Relaxed structures: Si0.28125Ge0.71875/Si0.53125Ge0.46875 on Si0.75Ge0.25(001)

Each layer is strained to the substrate's lattice, and an alloy is one quasirandom cell.

A superlattice of the two layers (Ge54Si42), relaxed in r2SCAN:
96
Lattice="7.7584 0 0 0 7.7584 0 0 0 33.6223" pbc="T T T"
Ge 3.871 0.023 0.73
Ge 0.008 3.897 0.659
Si 3.872 3.858 0.684
Si 0.011 7.743 0.704
Si 1.908 0.022 2.101
Ge 1.958 3.853 2.1
Ge 5.801 3.881 2.077
Si 5.852 7.755 2.069
Si 1.93 1.912 3.487
Ge 5.827 1.905 3.487
Ge 1.914 5.844 3.5
Ge 5.846 5.852 3.503
Ge 0.029 1.929 4.916
Ge 3.849 1.919 4.902
Si 0.004 5.827 4.917
Ge 3.876 5.834 4.92
Ge 0.003 3.91 6.319
Ge 3.876 3.878 6.341
Ge 0.03 7.725 6.356
Ge 3.847 7.755 6.378
Ge 1.93 3.892 7.784
Ge 5.828 3.889 7.779
Si 1.937 7.742 7.784
Ge 5.819 7.746 7.779
Ge 1.933 1.906 9.177
Ge 5.824 1.935 9.201
Ge 1.938 5.85 9.232
Ge 5.819 5.822 9.256
Ge 0.004 1.898 10.64
Ge 3.874 1.952 10.632
Si 3.87 5.807 10.635
Si 0.008 5.854 10.644
Ge 0.009 3.901 12.007
Si 3.868 3.908 11.999
Si 0.002 7.733 12.059
Ge 3.877 7.727 12.054
Si 1.917 0.01 13.432
Ge 1.969 3.867 13.434
Ge 5.787 3.893 13.408
Si 5.84 7.743 13.42
Si 1.951 1.911 14.802
Ge 5.804 1.913 14.812
Ge 1.919 5.847 14.848
Ge 5.838 5.844 14.859
Ge 0.031 1.937 16.202
Ge 3.843 1.921 16.262
Si 0.006 5.82 16.255
Ge 3.872 5.835 16.29
Ge 0.027 3.891 17.644
Si 3.851 3.876 17.646
Si 3.853 0.001 17.687
Ge 0.027 7.746 17.651
Si 1.968 3.88 19.04
Ge 5.786 3.874 19.045
Ge 5.799 0.004 19.069
Si 1.958 7.756 19.061
Si 1.969 1.946 20.391
Si 1.931 5.811 20.395
Si 5.83 5.811 20.444
Si 5.791 1.947 20.452
Si 3.863 1.943 21.797
Ge 0.017 1.969 21.782
Si 0.015 5.79 21.768
Ge 3.866 5.818 21.81
Si 3.85 0.032 23.172
Si 3.851 3.85 23.174
Si 0.03 3.911 23.176
Ge 0.03 7.726 23.174
Si 1.945 3.881 24.539
Ge 5.815 3.88 24.54
Si 1.97 0.002 24.561
Ge 5.787 0.003 24.564
Ge 1.923 1.946 25.944
Ge 1.985 5.815 25.943
Ge 5.837 1.948 26.005
Ge 5.774 5.814 26.004
Si 0.019 1.942 27.37
Ge 3.862 1.951 27.423
Ge 0.018 5.821 27.368
Si 3.859 5.811 27.421
Ge 0.034 0.033 28.785
Ge 0.034 3.851 28.784
Si 3.848 3.911 28.803
Si 3.848 7.731 28.774
Si 1.974 0.002 30.18
Ge 5.784 -0.001 30.173
Si 1.961 3.882 30.196
Ge 5.799 3.884 30.189
Si 1.983 1.935 31.532
Si 1.92 5.829 31.531
Si 5.778 1.934 31.567
Si 5.842 5.829 31.577
Ge 0.007 1.903 32.893
Si 3.874 1.955 32.938
Ge 3.868 5.804 32.926
Si 0.015 5.856 32.917
